Relaxed structures from a DFT study of a vacancy of Ga next to interstitial F in GaN (P63mc)

They can include metastable forms, forms that only their symmetry keeps from distorting, and reference structures, such as a clean host or a free molecule. Many lattices were held, and may come from another functional. Learned potentials proposed many of the starting structures, and made any amorphous part.

A supercell with the defect (1 F, 77 Ga and 78 N atoms, charge +1, net moment 3 μB), relaxed in HSE06:
156
Lattice="11.1438 -2.7574 5.1846 -1.592 -8.2721 10.3692 6.3679 -5.5148 -10.3692" pbc="T T T"
N 7.96 -6.432 -8.409
Ga 6.367 -7.353 -7.775
N 9.554 -7.357 -5.831
N 12.74 -7.356 -5.82
N 6.369 -7.349 -5.826
N 4.774 -4.598 -5.825
Ga 6.379 -9.179 -5.185
Ga 4.778 -6.434 -5.185
Ga 7.963 -6.439 -5.2
Ga 11.143 -6.441 -5.197
N 6.358 -3.669 -3.25
N 6.371 -9.192 -3.231
N 9.552 -9.193 -3.23
N 12.736 -9.194 -3.224
N 15.918 -9.193 -3.225
N 4.778 -6.434 -3.23
N 7.962 -6.445 -3.25
N 11.142 -6.446 -3.248
N 3.18 -3.675 -3.232
Ga 7.951 -4.6 -2.662
Ga 4.781 -10.099 -2.59
Ga 7.961 -10.111 -2.593
Ga 11.142 -10.111 -2.592
Ga 14.327 -10.114 -2.588
Ga 6.369 -7.354 -2.597
Ga 9.551 -7.356 -2.602
Ga 12.734 -7.356 -2.592
Ga 15.916 -7.353 -2.59
Ga 4.774 -4.595 -2.598
N 7.695 -4.747 -0.751
N 11.409 -4.747 -0.749
N 6.365 -12.868 -0.63
N 4.771 -10.118 -0.639
N 7.958 -10.114 -0.639
N 11.142 -10.107 -0.638
N 14.334 -10.115 -0.637
N 3.182 -7.355 -0.641
N 6.356 -7.372 -0.64
N 9.55 -7.358 -0.64
N 12.746 -7.372 -0.638
N 4.752 -4.595 -0.642
N 3.179 -1.837 -0.638
Ga 4.779 -11.947 0.014
Ga 7.959 -11.948 0.003
Ga 11.133 -11.939 0
Ga 14.33 -11.949 -0.001
Ga 3.184 -9.191 -0.002
Ga 6.362 -9.206 0
Ga 9.549 -9.202 -0.001
Ga 12.743 -9.207 -0.001
Ga 7.956 -6.491 0.017
Ga 11.145 -6.493 0.018
Ga 4.771 -6.436 -0.004
Ga 14.331 -6.435 -0.003
Ga 3.167 -3.676 -0.001
Ga 6.314 -3.649 0.018
Ga 1.596 -0.915 0.014
F 9.55 -3.678 0.689
N 3.185 -9.19 1.95
N 9.554 -14.707 1.954
N 4.775 -11.95 1.961
N 14.329 -11.952 1.953
N 7.96 -11.949 1.956
N 11.14 -11.948 1.953
N 6.369 -9.194 1.952
N 9.551 -9.188 1.953
N 12.738 -9.196 1.951
N 1.595 -6.432 1.953
N 4.777 -6.432 1.951
N 7.961 -6.436 1.956
N 11.141 -6.437 1.957
N 3.181 -3.676 1.951
N 6.365 -3.674 1.957
N 9.551 -3.678 2.147
Ga 6.368 -12.867 2.594
Ga 9.55 -12.868 2.591
Ga 12.733 -12.855 2.592
Ga 4.773 -10.11 2.587
Ga 7.96 -10.112 2.59
Ga 11.144 -10.109 2.587
Ga 14.331 -10.112 2.591
Ga 3.184 -7.353 2.589
Ga 6.357 -7.362 2.591
Ga 9.55 -7.358 2.603
Ga 12.744 -7.365 2.593
Ga 1.591 -4.596 2.594
Ga 4.761 -4.599 2.594
Ga 7.889 -4.636 2.637
Ga 11.213 -4.636 2.637
Ga 3.183 -1.84 2.59
Ga 6.363 -1.836 2.604
N 6.369 -12.866 4.55
N 9.554 -12.869 4.548
N 12.738 -12.871 4.541
N 1.615 -10.109 4.546
N 4.78 -10.108 4.537
N 7.963 -10.108 4.547
N 11.148 -10.108 4.537
N 3.189 -7.351 4.544
N 12.727 -7.354 4.544
N 6.369 -7.349 4.542
N 9.55 -7.348 4.548
N 1.596 -4.593 4.547
N 4.778 -4.594 4.545
N 14.326 -15.623 4.566
N 7.956 -4.599 4.565
N 11.146 -4.597 4.565
Ga 12.729 -14.7 5.198
Ga 4.769 -11.944 5.168
Ga 7.962 -11.947 5.166
Ga 11.151 -11.943 5.169
Ga 3.2 -9.186 5.183
Ga 6.365 -9.187 5.169
Ga 9.562 -9.189 5.171
Ga 12.738 -9.193 5.183
Ga 1.606 -6.426 5.185
Ga 4.778 -6.431 5.184
Ga 7.958 -6.443 5.198
Ga 11.142 -6.441 5.197
Ga 3.186 -3.676 5.185
Ga 6.361 -3.675 5.198
Ga 9.55 -3.678 5.204
N 12.732 -14.704 7.145
N 7.96 -11.949 7.148
N 11.153 -11.941 7.119
N 3.185 -9.188 7.139
N 6.358 -9.187 7.12
N 9.564 -9.187 7.121
N 1.589 -6.436 7.139
N 4.774 -6.433 7.137
N 7.96 -6.439 7.146
N 11.145 -6.434 7.143
Ga 9.561 -12.873 7.709
Ga 7.961 -10.101 7.709
Ga 12.739 -12.864 7.775
Ga 1.605 -10.113 7.779
Ga 4.776 -10.109 7.767
Ga 11.148 -10.109 7.767
Ga 3.184 -7.35 7.776
Ga 6.363 -7.352 7.776
Ga 9.555 -7.354 7.778
Ga 0.006 -7.349 7.793
N 7.961 -9.807 9.621
N 4.769 -10.107 9.729
N 11.152 -10.107 9.729
N 3.18 -7.351 9.731
N 6.357 -7.335 9.731
N 9.565 -7.337 9.732
Ga 11.197 -11.92 10.389
Ga 3.173 -9.184 10.37
Ga 6.319 -9.162 10.387
Ga 9.604 -9.162 10.389
N 11.145 -11.945 12.329
N 6.365 -9.193 12.327
N 9.556 -9.193 12.329
Ga 7.96 -10.032 13.006

A supercell with the defect (1 F, 77 Ga and 78 N atoms, charge +1, net moment 1 μB), relaxed in HSE06:
156
Lattice="11.1438 -2.7574 5.1846 -1.592 -8.2721 10.3692 6.3679 -5.5148 -10.3692" pbc="T T T"
N 7.96 -6.433 -8.409
Ga 6.367 -7.354 -7.775
N 9.554 -7.357 -5.831
N 12.74 -7.356 -5.82
N 6.369 -7.349 -5.826
N 4.774 -4.598 -5.825
Ga 6.379 -9.18 -5.185
Ga 4.778 -6.434 -5.185
Ga 7.963 -6.439 -5.2
Ga 11.143 -6.441 -5.197
N 6.358 -3.669 -3.25
N 6.371 -9.192 -3.231
N 9.552 -9.194 -3.23
N 12.736 -9.194 -3.224
N 15.918 -9.193 -3.225
N 4.778 -6.434 -3.23
N 7.962 -6.445 -3.25
N 11.142 -6.446 -3.248
N 3.18 -3.675 -3.232
Ga 7.952 -4.6 -2.663
Ga 4.781 -10.099 -2.59
Ga 7.961 -10.111 -2.593
Ga 11.142 -10.112 -2.592
Ga 14.327 -10.114 -2.588
Ga 6.369 -7.354 -2.597
Ga 9.551 -7.356 -2.602
Ga 12.734 -7.356 -2.592
Ga 15.916 -7.353 -2.59
Ga 4.774 -4.595 -2.598
N 7.699 -4.745 -0.75
N 11.406 -4.746 -0.748
N 6.365 -12.868 -0.63
N 4.772 -10.118 -0.639
N 7.958 -10.114 -0.639
N 11.142 -10.107 -0.638
N 14.334 -10.115 -0.637
N 3.183 -7.355 -0.641
N 6.357 -7.371 -0.64
N 9.551 -7.358 -0.64
N 12.746 -7.372 -0.638
N 4.754 -4.595 -0.642
N 3.179 -1.837 -0.638
Ga 4.779 -11.947 0.014
Ga 7.959 -11.948 0.003
Ga 11.133 -11.939 0
Ga 14.33 -11.949 -0.001
Ga 3.184 -9.191 -0.002
Ga 6.362 -9.205 0
Ga 9.549 -9.202 0
Ga 12.743 -9.207 -0.001
Ga 7.957 -6.49 0.017
Ga 11.145 -6.493 0.018
Ga 4.771 -6.436 -0.004
Ga 14.33 -6.435 -0.002
Ga 3.168 -3.676 -0.001
Ga 6.316 -3.649 0.017
Ga 1.596 -0.915 0.014
F 9.546 -3.68 0.689
N 9.554 -14.708 1.954
N 4.775 -11.95 1.96
N 14.329 -11.952 1.953
N 7.96 -11.949 1.956
N 11.14 -11.948 1.953
N 3.185 -9.19 1.95
N 6.369 -9.194 1.952
N 9.551 -9.188 1.953
N 12.738 -9.196 1.951
N 1.595 -6.432 1.953
N 4.777 -6.432 1.951
N 7.961 -6.436 1.956
N 11.141 -6.438 1.957
N 3.181 -3.676 1.951
N 6.365 -3.674 1.957
N 9.551 -3.678 2.147
Ga 6.368 -12.867 2.594
Ga 9.55 -12.868 2.591
Ga 12.733 -12.855 2.592
Ga 4.773 -10.11 2.587
Ga 7.96 -10.112 2.59
Ga 11.144 -10.109 2.587
Ga 14.331 -10.112 2.591
Ga 3.184 -7.353 2.589
Ga 6.358 -7.362 2.591
Ga 9.55 -7.358 2.604
Ga 12.744 -7.365 2.593
Ga 1.592 -4.596 2.594
Ga 4.761 -4.599 2.595
Ga 7.889 -4.636 2.638
Ga 11.213 -4.636 2.637
Ga 3.183 -1.84 2.59
Ga 6.363 -1.836 2.604
N 6.369 -12.866 4.549
N 9.554 -12.869 4.548
N 12.739 -12.871 4.542
N 1.614 -10.109 4.546
N 4.78 -10.108 4.537
N 7.963 -10.108 4.547
N 11.148 -10.108 4.537
N 3.189 -7.351 4.544
N 12.728 -7.354 4.544
N 6.369 -7.349 4.542
N 9.55 -7.348 4.548
N 1.596 -4.594 4.547
N 4.778 -4.594 4.546
N 14.326 -15.623 4.565
N 7.956 -4.599 4.566
N 11.146 -4.597 4.565
Ga 12.729 -14.7 5.198
Ga 4.769 -11.944 5.168
Ga 7.962 -11.948 5.165
Ga 11.151 -11.943 5.169
Ga 3.2 -9.186 5.183
Ga 6.365 -9.187 5.169
Ga 9.561 -9.189 5.172
Ga 12.738 -9.193 5.183
Ga 1.606 -6.426 5.185
Ga 4.778 -6.432 5.184
Ga 7.958 -6.443 5.199
Ga 11.142 -6.441 5.197
Ga 3.186 -3.676 5.185
Ga 6.361 -3.675 5.199
Ga 9.55 -3.678 5.204
N 12.732 -14.704 7.145
N 7.96 -11.949 7.147
N 11.153 -11.942 7.119
N 3.185 -9.188 7.138
N 6.358 -9.187 7.12
N 9.564 -9.188 7.121
N 1.589 -6.436 7.139
N 4.775 -6.433 7.137
N 7.96 -6.439 7.146
N 11.145 -6.434 7.143
Ga 9.56 -12.873 7.709
Ga 7.961 -10.102 7.709
Ga 12.739 -12.864 7.775
Ga 1.605 -10.113 7.779
Ga 4.776 -10.109 7.767
Ga 11.148 -10.109 7.767
Ga 3.185 -7.35 7.776
Ga 6.363 -7.353 7.776
Ga 9.555 -7.354 7.778
Ga 0.006 -7.35 7.793
N 7.961 -9.81 9.621
N 4.769 -10.107 9.729
N 11.152 -10.107 9.729
N 3.18 -7.351 9.731
N 6.357 -7.336 9.731
N 9.564 -7.338 9.732
Ga 11.196 -11.92 10.389
Ga 3.173 -9.184 10.37
Ga 6.319 -9.162 10.387
Ga 9.603 -9.163 10.389
N 11.145 -11.945 12.329
N 6.365 -9.193 12.327
N 9.556 -9.194 12.329
Ga 7.96 -10.032 13.006
